Relaxed point defects in SnGeTi2Ru4 (I41/amd)

Each is one defect in a periodic cell, named by the atoms that it adds and removes. Nearby atoms may have rearranged, and its site needn't be the most stable one. Unless it was free, the lattice is the bulk crystal's, which may come from another functional.

Ru in place of one Ti atom (Ge10Ru41Sn10Ti19, charge -1, atomic moments summing to 3 μB), relaxed in r2SCAN:
80
Lattice="9.2314 3.0771 -6.1377 -3.0771 9.2314 -6.1377 9.2314 3.0771 6.1377" pbc="T T T"
Sn 6.156 12.307 -12.24
Ru 6.157 12.304 -9.283
Sn 6.16 9.286 -9.217
Ge 9.288 12.304 -9.207
Ru 4.625 7.633 -7.687
Ru 7.692 7.627 -7.679
Ru 7.74 10.849 -7.681
Ru 10.79 10.828 -7.668
Ru 4.577 10.853 -7.679
Ru 10.781 13.782 -7.676
Sn 3.093 9.233 -6.152
Ti 6.163 9.245 -6.161
Ti 9.228 6.142 -6.122
Ge 6.151 6.158 -6.142
Ti 0.02 9.227 -6.143
Sn 9.231 9.228 -6.142
Ti 12.311 9.23 -6.132
Ti 9.236 12.305 -6.133
Ge 12.309 12.308 -6.134
Ru 4.645 4.62 -4.613
Ru 7.553 4.608 -4.6
Ru 10.913 4.606 -4.603
Ru -1.389 7.699 -4.601
Ru 1.515 7.687 -4.612
Ru 4.687 7.696 -4.61
Ru 7.633 7.694 -4.601
Ru 10.829 7.688 -4.597
Ru 4.689 10.774 -4.604
Ru 7.631 10.769 -4.606
Ru 10.833 10.765 -4.603
Ru 13.794 10.771 -4.597
Ru 10.802 13.842 -4.61
Ru 13.703 13.858 -4.601
Ti 3.064 3.071 -3.078
Ge 6.102 3.081 -3.069
Ti 0.014 6.147 -3.068
Sn 9.229 6.1 -3.077
Sn 3.08 6.153 -3.066
Ti 6.145 6.16 -3.068
Ti 12.318 6.156 -3.071
Ti 3.095 9.234 -3.078
Ge 6.157 9.234 -3.068
Ti 9.228 9.219 -3.076
Ge 12.311 9.23 -3.072
Ti 15.395 9.242 -3.076
Ti 6.156 12.307 -3.059
Sn 9.226 12.302 -3.067
Ti 12.303 12.305 -3.07
Ru 1.535 1.594 -1.529
Ru 4.608 1.602 -1.538
Ru 1.538 4.546 -1.527
Ru 7.649 4.533 -1.543
Ru 10.813 4.528 -1.543
Ru 4.602 4.554 -1.531
Ru 4.619 7.761 -1.527
Ru 7.698 7.757 -1.54
Ru 10.764 7.753 -1.549
Ru 13.848 7.758 -1.541
Ru 16.93 7.753 -1.53
Ru 4.624 10.711 -1.529
Ru 7.69 10.709 -1.53
Ru 10.774 10.702 -1.54
Ge 3.08 3.077 0.003
Ti 6.153 3.078 0.004
Ge 9.233 3.077 -0.015
Ti 9.229 6.138 -0.022
Sn 6.16 6.155 -0.004
Sn 12.297 6.151 -0.014
Ti 15.37 6.157 -0.006
Ti 6.161 9.242 0.015
Ge 9.239 9.225 -0.004
Ti 12.311 9.231 -0.009
Ru 4.587 1.54 1.528
Ru 4.556 4.62 1.535
Ru 7.76 4.613 1.532
Ru 10.699 4.611 1.533
Ru 7.756 7.692 1.536
Ru 10.705 7.686 1.528
Sn 6.163 3.082 3.071
Ge 9.233 6.15 3.069

Ru in place of one Ti atom (Ge10Ru41Sn10Ti19, charge -3, atomic moments summing to 1 μB), relaxed in r2SCAN:
80
Lattice="9.2314 3.0771 -6.1377 -3.0771 9.2314 -6.1377 9.2314 3.0771 6.1377" pbc="T T T"
Sn 6.155 12.283 -12.156
Ru 6.158 12.248 -9.413
Sn 6.161 9.347 -9.262
Ge 9.316 12.306 -9.202
Ru 4.632 7.643 -7.701
Ru 7.692 7.635 -7.687
Ru 10.799 10.83 -7.658
Ru 4.565 10.861 -7.697
Ru 7.753 10.851 -7.695
Ru 10.782 13.785 -7.677
Sn 3.114 9.238 -6.161
Ti 6.169 9.257 -6.181
Ti 9.221 6.122 -6.105
Ge 6.146 6.168 -6.148
Ti 0.052 9.227 -6.14
Sn 9.229 9.225 -6.143
Ti 12.312 9.232 -6.123
Ti 9.226 12.303 -6.131
Ge 12.299 12.313 -6.128
Ru 4.608 4.621 -4.618
Ru 7.488 4.61 -4.589
Ru 10.977 4.605 -4.592
Ru -1.257 7.703 -4.586
Ru 1.587 7.686 -4.616
Ru 4.703 7.702 -4.609
Ru 7.636 7.693 -4.598
Ru 10.828 7.687 -4.591
Ru 4.703 10.78 -4.602
Ru 7.629 10.768 -4.607
Ru 10.825 10.758 -4.598
Ru 13.797 10.775 -4.587
Ru 13.57 13.868 -4.584
Ti 3.044 3.063 -3.078
Ge 6.073 3.087 -3.063
Ti 0.037 6.147 -3.067
Sn 9.228 6.059 -3.092
Sn 3.087 6.153 -3.055
Ti 6.138 6.163 -3.067
Ti 12.327 6.153 -3.077
Ti 3.114 9.239 -3.077
Ge 6.16 9.236 -3.056
Ti 9.219 9.214 -3.073
Ge 12.311 9.23 -3.072
Ti 15.404 9.251 -3.077
Sn 9.211 12.297 -3.059
Ti 12.281 12.307 -3.075
Ru 7.631 4.525 -1.561
Ru 10.828 4.517 -1.565
Ru 10.758 7.747 -1.558
Ru 1.525 1.58 -1.509
Ru 4.604 1.604 -1.538
Ru 1.54 4.539 -1.515
Ru 4.594 4.554 -1.523
Ru 16.931 7.743 -1.512
Ru 4.614 7.771 -1.512
Ru 7.709 7.755 -1.542
Ru 13.846 7.764 -1.546
Ru 4.633 10.725 -1.512
Ru 7.686 10.717 -1.515
Ru 10.776 10.699 -1.54
Ge 9.232 3.08 -0.057
Ge 3.086 3.077 0.004
Ti 6.16 3.079 0.005
Ti 9.221 6.122 -0.037
Sn 12.274 6.147 -0.027
Sn 6.165 6.16 -0.009
Ti 15.337 6.16 -0.004
Ge 9.251 9.222 -0.002
Ti 12.317 9.234 -0.012
Ti 6.167 9.274 0.048
Ru 4.625 1.544 1.525
Ru 4.561 4.625 1.535
Ru 7.757 4.611 1.53
Ru 10.677 4.604 1.533
Ru 13.806 4.606 1.522
Ru 7.755 7.692 1.542
Ru 10.701 7.68 1.531
Sn 6.171 3.085 3.076
Ti 9.231 3.077 3.097
Ge 9.23 6.144 3.078

Ru in place of one Sn atom (Ge10Ru41Sn9Ti20, charge -4, atomic moments summing to 2 μB), relaxed in r2SCAN:
80
Lattice="9.2314 3.0771 -6.1377 -3.0771 9.2314 -6.1377 9.2314 3.0771 6.1377" pbc="T T T"
Ru 6.155 12.278 -12.214
Ti 6.155 12.29 -9.446
Sn 6.158 9.262 -9.236
Ge 9.255 12.308 -9.203
Ru 4.616 7.643 -7.683
Ru 7.69 7.644 -7.677
Ru 4.619 10.836 -7.685
Ru 7.695 10.838 -7.685
Ru 10.769 10.827 -7.667
Ru 10.767 13.775 -7.68
Ti -0.099 9.232 -6.161
Ti 6.163 9.25 -6.157
Ge 6.154 12.306 -6.153
Ti 9.23 6.035 -6.113
Ti 3.082 6.155 -6.139
Ge 6.136 6.172 -6.148
Sn 3.075 9.24 -6.149
Sn 9.223 9.218 -6.137
Ti 9.208 12.311 -6.131
Ge 12.282 12.288 -6.141
Ru 4.656 4.621 -4.611
Ru 7.562 4.632 -4.608
Ru 10.902 4.633 -4.608
Ru -1.366 7.676 -4.61
Ru 1.515 7.685 -4.611
Ru 4.682 7.699 -4.611
Ru 7.621 7.693 -4.602
Ru 10.845 7.688 -4.599
Ru 4.69 10.77 -4.601
Ru 7.628 10.768 -4.602
Ru 10.817 10.762 -4.602
Ru 13.774 10.769 -4.598
Ru 10.792 13.835 -4.606
Ru 13.677 13.832 -4.61
Ti 3.063 3.07 -3.075
Ge 6.132 3.078 -3.065
Ti 6.153 6.149 -3.062
Sn 9.229 6.131 -3.084
Ti 12.318 6.143 -3.069
Ti 0.012 6.155 -3.063
Sn 3.083 6.153 -3.066
Ti 3.092 9.23 -3.079
Ge 6.157 9.218 -3.069
Ti 9.219 9.222 -3.073
Ge 12.311 9.23 -3.072
Ti 15.403 9.236 -3.072
Sn 9.212 12.306 -3.057
Ti 12.294 12.315 -3.069
Ti 6.155 12.302 -2.901
Ru 1.544 1.637 -1.528
Ru 4.616 1.611 -1.539
Ru 7.691 4.545 -1.545
Ru 10.768 4.544 -1.547
Ru 1.545 4.559 -1.527
Ru 4.622 4.555 -1.529
Ru 4.612 7.747 -1.525
Ru 7.701 7.74 -1.534
Ru 10.774 7.742 -1.542
Ru 13.848 7.764 -1.543
Ru 16.918 7.793 -1.53
Ru 4.605 10.662 -1.535
Ru 7.707 10.66 -1.535
Ru 10.772 10.693 -1.543
Ge 3.098 3.092 -0.001
Ti 6.177 3.072 0.006
Ti 9.225 6.131 -0.014
Sn 12.313 6.143 -0.01
Ti 3.08 6.153 0.002
Sn 6.166 6.168 0.003
Ti 15.487 6.154 -0.024
Ge 9.26 9.208 -0.008
Ti 6.155 9.375 0.042
Ru 4.582 1.545 1.531
Ru 4.568 4.62 1.535
Ru 7.76 4.609 1.536
Ru 10.694 4.612 1.537
Ru 7.768 7.691 1.537
Ru 10.714 7.682 1.529
Sn 6.172 3.075 3.079
Ge 9.231 6.16 3.067

Ru in place of one Sn atom (Ge10Ru41Sn9Ti20, charge -3, atomic moments summing to 3.1 μB), relaxed in r2SCAN:
80
Lattice="9.2314 3.0771 -6.1377 -3.0771 9.2314 -6.1377 9.2314 3.0771 6.1377" pbc="T T T"
Ti 6.155 12.306 -9.351
Sn 6.157 9.235 -9.212
Ge 9.243 12.308 -9.203
Ru 4.612 7.637 -7.675
Ru 7.688 7.634 -7.673
Ru 4.619 10.833 -7.677
Ru 7.694 10.838 -7.678
Ru 10.767 10.827 -7.67
Ru 10.772 13.774 -7.675
Ti -0.117 9.23 -6.152
Ti 9.231 6.035 -6.127
Ge 6.144 6.162 -6.142
Sn 3.064 9.236 -6.142
Ti 6.16 9.244 -6.147
Sn 9.226 9.216 -6.138
Ge 6.155 12.307 -6.14
Ti 9.217 12.311 -6.133
Ge 12.3 12.296 -6.139
Ru 4.674 4.619 -4.608
Ru 7.6 4.624 -4.597
Ru 10.864 4.625 -4.596
Ru -1.441 7.68 -4.595
Ru 1.483 7.687 -4.608
Ru 4.677 7.695 -4.611
Ru 7.622 7.691 -4.605
Ru 10.843 7.689 -4.603
Ru 4.685 10.768 -4.602
Ru 7.629 10.769 -4.602
Ru 10.824 10.764 -4.606
Ru 13.778 10.769 -4.602
Ru 10.827 13.838 -4.607
Ru 13.753 13.835 -4.596
Ti 3.076 3.075 -3.077
Ge 6.145 3.074 -3.066
Ti 6.155 6.149 -3.065
Sn 9.23 6.147 -3.075
Ti 12.314 6.147 -3.068
Ti 0.002 6.155 -3.065
Sn 3.078 6.152 -3.072
Ti 3.082 9.229 -3.078
Ge 6.157 9.219 -3.076
Ti 9.227 9.225 -3.075
Ge 12.31 9.229 -3.071
Ti 15.392 9.233 -3.075
Sn 9.226 12.309 -3.067
Ti 12.305 12.312 -3.069
Ti 6.155 12.306 -2.93
Ru 1.55 1.631 -1.546
Ru 4.615 1.608 -1.537
Ru 7.692 4.547 -1.541
Ru 10.77 4.549 -1.541
Ru 1.544 4.557 -1.535
Ru 4.622 4.554 -1.531
Ru 4.612 7.748 -1.534
Ru 7.701 7.747 -1.535
Ru 10.775 7.745 -1.537
Ru 13.851 7.761 -1.54
Ru 16.914 7.786 -1.548
Ru 4.608 10.673 -1.546
Ru 7.704 10.675 -1.546
Ru 10.77 10.696 -1.54
Ge 3.087 3.085 -0.001
Ti 6.17 3.071 0.005
Ti 9.229 6.137 -0.01
Sn 12.324 6.145 -0.004
Ti 3.079 6.152 -0.005
Sn 6.163 6.166 0.001
Ti 15.505 6.152 -0.015
Ge 9.244 9.22 -0.004
Ti 12.31 9.229 -0.001
Ti 6.156 9.348 0.011
Ru 6.155 12.306 -0.001
Ru 4.561 1.542 1.531
Ru 4.563 4.618 1.532
Ru 7.76 4.61 1.535
Ru 10.703 4.615 1.535
Ru 7.764 7.693 1.533
Ru 10.712 7.685 1.527
Sn 6.161 3.073 3.07
Ge 9.231 6.162 3.061

Ru in place of one Ge atom (Ge9Ru41Sn10Ti20, charge -2, atomic moments summing to 2.1 μB), relaxed in r2SCAN:
80
Lattice="9.2314 3.0771 -6.1377 -3.0771 9.2314 -6.1377 9.2314 3.0771 6.1377" pbc="T T T"
Sn 6.149 9.228 -9.217
Ge 9.239 12.31 -9.219
Ru 4.6 7.634 -7.675
Ru 7.687 7.635 -7.67
Ru 4.572 10.803 -7.718
Ru 7.724 10.805 -7.712
Ru 10.764 10.829 -7.666
Ru 10.764 13.78 -7.67
Ti 9.215 6.145 -6.134
Ti 3.069 6.154 -6.135
Ge 6.148 6.164 -6.139
Ti -0.012 9.243 -6.147
Sn 3.063 9.226 -6.143
Sn 9.233 9.224 -6.138
Ti 12.301 9.231 -6.14
Ti 6.144 9.297 -6.149
Ti 9.111 12.311 -6.119
Ge 12.286 12.309 -6.138
Ru 4.672 4.614 -4.607
Ru 7.62 4.608 -4.609
Ru 10.828 4.618 -4.61
Ru -1.477 7.697 -4.609
Ru 1.469 7.694 -4.608
Ru 4.667 7.681 -4.609
Ru 7.622 7.684 -4.606
Ru 10.831 7.687 -4.607
Ru 4.652 10.692 -4.551
Ru 7.644 10.691 -4.556
Ru 10.821 10.765 -4.602
Ru 13.774 10.774 -4.607
Ru 10.82 13.844 -4.607
Ru 13.775 13.845 -4.61
Ti 3.076 3.083 -3.065
Ge 6.134 3.075 -3.081
Ti 6.142 6.148 -3.073
Ti -0.002 6.16 -3.074
Sn 3.07 6.154 -3.064
Sn 9.224 6.156 -3.08
Ti 12.309 6.151 -3.071
Ti 3.064 9.224 -3.066
Ti 9.229 9.223 -3.066
Ge 12.302 9.231 -3.076
Ti 15.374 9.237 -3.067
Sn 9.22 12.311 -3.066
Ti 12.293 12.311 -3.072
Ti 9.225 3.078 -3.008
Ge 6.148 9.205 -3.046
Ru 7.648 4.583 -1.574
Ru 10.804 4.583 -1.58
Ru 1.532 1.608 -1.53
Ru 4.607 1.606 -1.533
Ru 1.532 4.554 -1.53
Ru 4.609 4.554 -1.527
Ru 7.686 7.748 -1.534
Ru 4.608 7.754 -1.529
Ru 10.771 7.752 -1.539
Ru 13.844 7.758 -1.535
Ru 16.912 7.76 -1.531
Ru 4.61 10.699 -1.53
Ru 7.689 10.703 -1.531
Ru 10.759 10.704 -1.535
Ge 3.087 3.076 0
Ti 6.26 3.075 0.018
Ru 9.228 3.076 0.037
Ti 9.229 6.088 -0.014
Ti 15.384 6.14 -0.008
Sn 6.14 6.16 0
Sn 12.311 6.159 -0.004
Ti 6.155 9.24 0.004
Ge 9.223 9.221 -0.002
Ru 4.553 1.539 1.53
Ru 4.55 4.621 1.536
Ru 7.75 7.701 1.53
Ru 10.707 7.704 1.527
Ru 7.729 4.688 1.58
Ru 10.718 4.696 1.588
Ti 9.225 3.078 2.976
Sn 6.151 3.074 3.072
Ge 9.223 6.181 3.092
Sn 9.225 3.077 6.129

Ru in place of one Ge atom (Ge9Ru41Sn10Ti20, charge -4), relaxed in r2SCAN:
80
Lattice="9.2314 3.0771 -6.1377 -3.0771 9.2314 -6.1377 9.2314 3.0771 6.1377" pbc="T T T"
Sn 6.155 9.204 -9.25
Ge 9.259 12.318 -9.242
Ru 4.591 10.842 -7.868
Ru 7.703 10.841 -7.808
Ru 4.6 7.645 -7.675
Ru 7.679 7.649 -7.669
Ru 10.754 10.819 -7.666
Ru 10.742 13.77 -7.659
Ti 6.12 9.47 -6.152
Ti 3.068 6.166 -6.132
Ge 6.132 6.206 -6.138
Ti 9.212 6.17 -6.136
Ti 0.016 9.244 -6.14
Sn 3.129 9.293 -6.139
Sn 9.176 9.269 -6.138
Ru 6.071 12.262 -6.136
Ti 9.046 12.292 -6.127
Ge 12.264 12.289 -6.139
Ru 13.759 13.823 -4.653
Ru 4.654 4.615 -4.621
Ru 7.601 4.634 -4.646
Ru 10.845 4.641 -4.635
Ru -1.453 7.679 -4.64
Ru 1.489 7.702 -4.618
Ru 4.663 7.702 -4.603
Ru 7.61 7.712 -4.607
Ru 10.827 7.704 -4.619
Ru 13.78 10.749 -4.623
Ru 10.812 10.76 -4.607
Ru 10.805 13.839 -4.615
Ru 7.621 10.757 -4.467
Ru 4.682 10.745 -4.406
Ti 3.072 3.085 -3.067
Ge 6.106 3.072 -3.125
Ti 9.24 3.081 -3.115
Ti 0.003 6.152 -3.079
Sn 3.071 6.153 -3.069
Ti 6.135 6.156 -3.078
Sn 9.221 6.178 -3.103
Ti 12.3 6.163 -3.071
Ti 3.067 9.215 -3.051
Ti 9.233 9.229 -3.061
Ge 12.302 9.23 -3.069
Ti 15.365 9.234 -3.06
Ti 12.297 12.295 -3.086
Ge 6.158 9.191 -3.017
Sn 9.247 12.315 -3.037
Ru 7.668 4.542 -1.695
Ru 10.772 4.552 -1.637
Ru 1.55 1.628 -1.505
Ru 4.625 1.611 -1.535
Ru 1.527 4.569 -1.522
Ru 4.616 4.552 -1.537
Ru 4.616 7.732 -1.516
Ru 7.693 7.734 -1.525
Ru 10.766 7.749 -1.537
Ru 13.824 7.76 -1.518
Ru 16.894 7.779 -1.494
Ru 4.595 10.678 -1.484
Ru 7.713 10.69 -1.497
Ru 10.78 10.712 -1.52
Ge 3.122 3.09 -0.001
Ti 6.4 3.059 0.016
Ti 9.204 5.96 -0.009
Ti 3.073 6.144 -0.007
Sn 6.192 6.092 0.001
Sn 12.262 6.124 -0.003
Ti 15.373 6.147 -0.001
Ti 6.156 9.218 0
Ge 9.242 9.194 0
Ru 4.566 1.543 1.536
Ru 4.555 4.617 1.542
Ru 7.759 7.674 1.525
Ru 10.705 7.686 1.53
Ru 10.696 4.629 1.636
Ru 7.755 4.629 1.694
Sn 6.118 3.071 3.118
Ti 9.232 3.086 3.11
Ge 9.221 6.191 3.11
Sn 9.228 3.078 6.136

Ru in place of one Ge atom (Ge9Ru41Sn10Ti20, charge +1, atomic moments summing to 3 μB), relaxed in r2SCAN:
80
Lattice="9.2314 3.0771 -6.1377 -3.0771 9.2314 -6.1377 9.2314 3.0771 6.1377" pbc="T T T"
Sn 6.146 9.235 -9.206
Ge 9.225 12.304 -9.211
Ru 4.603 7.63 -7.673
Ru 7.688 7.632 -7.673
Ru 4.597 10.83 -7.672
Ru 7.701 10.828 -7.673
Ru 10.766 10.828 -7.673
Ru 10.764 13.787 -7.676
Ti 3.07 6.154 -6.134
Ge 6.145 6.156 -6.137
Ti 9.22 6.154 -6.133
Ti -0.007 9.234 -6.143
Sn 3.065 9.224 -6.14
Ti 6.148 9.212 -6.141
Sn 9.232 9.225 -6.137
Ti 12.301 9.23 -6.142
Ti 9.244 12.309 -6.134
Ge 12.301 12.307 -6.138
Ru 4.673 4.615 -4.603
Ru 7.623 4.616 -4.605
Ru 10.827 4.616 -4.605
Ru -1.48 7.691 -4.605
Ru 1.468 7.691 -4.603
Ru 4.669 7.689 -4.602
Ru 7.625 7.693 -4.599
Ru 10.829 7.689 -4.603
Ru 4.664 10.748 -4.598
Ru 7.63 10.755 -4.604
Ru 10.826 10.765 -4.602
Ru 13.776 10.772 -4.601
Ru 10.824 13.849 -4.602
Ru 13.776 13.846 -4.603
Ti 3.07 3.078 -3.067
Ge 6.149 3.079 -3.072
Ti 9.228 3.08 -3.075
Ti -0.006 6.153 -3.07
Sn 3.07 6.152 -3.069
Ti 6.143 6.156 -3.07
Sn 9.226 6.15 -3.069
Ti 12.305 6.155 -3.068
Ti 3.068 9.229 -3.069
Ge 6.145 9.232 -3.066
Ti 9.226 9.226 -3.069
Ge 12.302 9.231 -3.069
Ti 15.379 9.235 -3.068
Sn 9.221 12.306 -3.069
Ti 12.298 12.308 -3.071
Ru 1.533 1.602 -1.534
Ru 4.609 1.599 -1.538
Ru 1.531 4.551 -1.536
Ru 4.607 4.554 -1.535
Ru 7.666 4.558 -1.539
Ru 10.785 4.561 -1.54
Ru 4.607 7.756 -1.534
Ru 7.683 7.753 -1.537
Ru 10.768 7.757 -1.538
Ru 13.844 7.758 -1.536
Ru 16.915 7.758 -1.534
Ru 4.609 10.705 -1.533
Ru 7.686 10.705 -1.535
Ru 10.76 10.705 -1.536
Ge 3.073 3.078 0
Ti 6.129 3.076 0.012
Ru 9.223 3.079 -0.001
Ti 15.379 6.15 -0.005
Sn 6.141 6.16 0
Ti 9.224 6.17 -0.013
Sn 12.308 6.161 0.001
Sn 18.456 6.154 0
Ti 6.15 9.231 0.004
Ge 9.226 9.229 -0.001
Ru 4.549 1.535 1.536
Ru 4.545 4.621 1.536
Ru 7.745 4.633 1.537
Ru 10.702 4.628 1.534
Ru 7.747 7.694 1.537
Ru 10.703 7.694 1.533
Sn 6.151 3.079 3.069
Ti 9.222 3.076 3.074
Ge 9.228 6.154 3.072

Ru in place of one Ge atom (Ge9Ru41Sn10Ti20, charge -1, atomic moments summing to 1 μB), relaxed in r2SCAN:
80
Lattice="9.2314 3.0771 -6.1377 -3.0771 9.2314 -6.1377 9.2314 3.0771 6.1377" pbc="T T T"
Sn 6.148 9.223 -9.22
Ge 9.238 12.309 -9.222
Ru 4.601 7.636 -7.673
Ru 7.687 7.638 -7.667
Ru 4.584 10.815 -7.724
Ru 7.709 10.814 -7.714
Ru 10.763 10.827 -7.671
Ru 10.76 13.781 -7.672
Ti 3.071 6.153 -6.134
Ge 6.144 6.17 -6.138
Ti 9.215 6.152 -6.135
Ti -0.007 9.242 -6.142
Sn 3.069 9.231 -6.142
Sn 9.227 9.233 -6.135
Ti 6.146 9.299 -6.145
Ti 9.141 12.309 -6.14
Ge 12.285 12.305 -6.14
Ru 4.671 4.614 -4.608
Ru 7.618 4.615 -4.609
Ru 10.829 4.619 -4.608
Ru -1.476 7.694 -4.607
Ru 1.47 7.69 -4.609
Ru 4.669 7.689 -4.605
Ru 7.622 7.698 -4.605
Ru 10.829 7.69 -4.608
Ru 7.633 10.742 -4.562
Ru 10.821 10.766 -4.605
Ru 13.774 10.771 -4.608
Ru 10.819 13.845 -4.61
Ru 13.773 13.843 -4.61
Ru 4.665 10.713 -4.546
Ti 3.075 3.08 -3.065
Ge 6.133 3.075 -3.085
Ti -0.002 6.154 -3.071
Sn 3.072 6.151 -3.066
Ti 6.138 6.156 -3.075
Sn 9.224 6.163 -3.083
Ti 12.308 6.156 -3.069
Ti 3.063 9.222 -3.068
Ti 9.23 9.226 -3.066
Ge 12.302 9.23 -3.074
Ti 15.371 9.239 -3.067
Sn 9.231 12.311 -3.058
Ti 12.292 12.305 -3.074
Ti 9.233 3.077 -3.038
Ge 6.154 9.212 -3.047
Ru 7.662 4.57 -1.584
Ru 10.785 4.573 -1.579
Ru 1.533 1.608 -1.53
Ru 4.613 1.605 -1.531
Ru 1.532 4.554 -1.529
Ru 4.611 4.551 -1.532
Ru 7.687 7.747 -1.532
Ru 4.608 7.753 -1.528
Ru 10.768 7.752 -1.536
Ru 13.842 7.758 -1.532
Ru 16.911 7.763 -1.531
Ru 4.608 10.699 -1.53
Ru 7.69 10.704 -1.531
Ru 10.761 10.703 -1.531
Ge 3.09 3.079 0
Ti 6.257 3.075 0.02
Ru 9.202 3.076 0.013
Ti 9.228 6.086 -0.008
Ti 15.38 6.144 -0.007
Ti 3.07 6.151 -0.005
Sn 6.144 6.152 -0.002
Sn 12.302 6.153 0
Sn 18.455 6.154 -0.003
Ti 6.155 9.234 0.005
Ge 9.225 9.216 0
Ru 4.554 1.54 1.53
Ru 4.55 4.62 1.535
Ru 7.75 7.693 1.532
Ru 10.705 7.692 1.532
Ru 10.709 4.643 1.579
Ru 7.74 4.671 1.588
Ti 9.215 3.079 3.031
Sn 6.145 3.075 3.077
Ge 9.229 6.174 3.089

Ru in place of one Ge atom (Ge9Ru41Sn10Ti20, charge -3, atomic moments summing to 3 μB), relaxed in r2SCAN:
80
Lattice="9.2314 3.0771 -6.1377 -3.0771 9.2314 -6.1377 9.2314 3.0771 6.1377" pbc="T T T"
Sn 6.151 9.229 -9.218
Ge 9.25 12.313 -9.228
Ru 4.6 7.636 -7.675
Ru 7.684 7.635 -7.669
Ru 4.546 10.805 -7.745
Ru 7.75 10.81 -7.739
Ru 10.77 10.825 -7.663
Ru 10.768 13.78 -7.667
Ti 6.145 9.353 -6.155
Ti 9.213 6.147 -6.132
Ti 3.071 6.156 -6.135
Ge 6.146 6.173 -6.139
Ti -0.013 9.242 -6.144
Sn 3.069 9.232 -6.14
Sn 9.224 9.228 -6.136
Ti 12.301 9.229 -6.14
Ru 6.134 12.298 -6.137
Ti 9.118 12.306 -6.121
Ge 12.286 12.307 -6.137
Ru 4.669 4.614 -4.611
Ru 7.616 4.613 -4.614
Ru 10.831 4.622 -4.614
Ru -1.472 7.694 -4.614
Ru 1.471 7.694 -4.61
Ru 4.667 7.685 -4.611
Ru 7.618 7.687 -4.608
Ru 10.83 7.689 -4.607
Ru 10.82 10.762 -4.602
Ru 13.775 10.771 -4.607
Ru 10.82 13.844 -4.608
Ru 13.772 13.841 -4.615
Ru 4.645 10.703 -4.53
Ru 7.653 10.708 -4.536
Ti 3.07 3.083 -3.065
Ge 6.119 3.075 -3.092
Ti 0.001 6.153 -3.075
Sn 3.071 6.153 -3.069
Ti 6.138 6.155 -3.074
Sn 9.224 6.156 -3.08
Ti 12.308 6.156 -3.071
Ti 3.068 9.221 -3.063
Ti 9.228 9.223 -3.066
Ge 12.303 9.23 -3.069
Ti 15.374 9.24 -3.065
Sn 9.227 12.312 -3.058
Ti 12.292 12.303 -3.074
Ti 9.224 3.077 -2.998
Ge 6.153 9.203 -3.045
Ru 7.624 4.58 -1.603
Ru 10.822 4.577 -1.597
Ru 1.53 1.61 -1.525
Ru 4.602 1.606 -1.531
Ru 1.53 4.555 -1.529
Ru 4.603 4.556 -1.526
Ru 7.689 7.748 -1.531
Ru 4.61 7.752 -1.527
Ru 10.771 7.752 -1.537
Ru 13.843 7.758 -1.531
Ru 16.91 7.762 -1.523
Ru 4.611 10.697 -1.523
Ru 7.692 10.702 -1.524
Ru 10.761 10.703 -1.531
Ge 3.089 3.077 0.001
Ti 6.272 3.077 0.017
Ti 9.227 6.046 -0.017
Ti 15.387 6.144 -0.006
Sn 6.147 6.154 0.002
Sn 12.304 6.154 -0.002
Sn 18.456 6.154 -0.001
Ti 6.156 9.239 0.006
Ge 9.225 9.216 -0.001
Ru 4.553 1.539 1.532
Ru 4.55 4.623 1.537
Ru 7.753 7.699 1.529
Ru 10.706 7.699 1.525
Ru 7.724 4.679 1.602
Ru 10.724 4.675 1.596
Ti 9.224 3.077 2.996
Sn 6.145 3.075 3.079
Ge 9.223 6.18 3.091
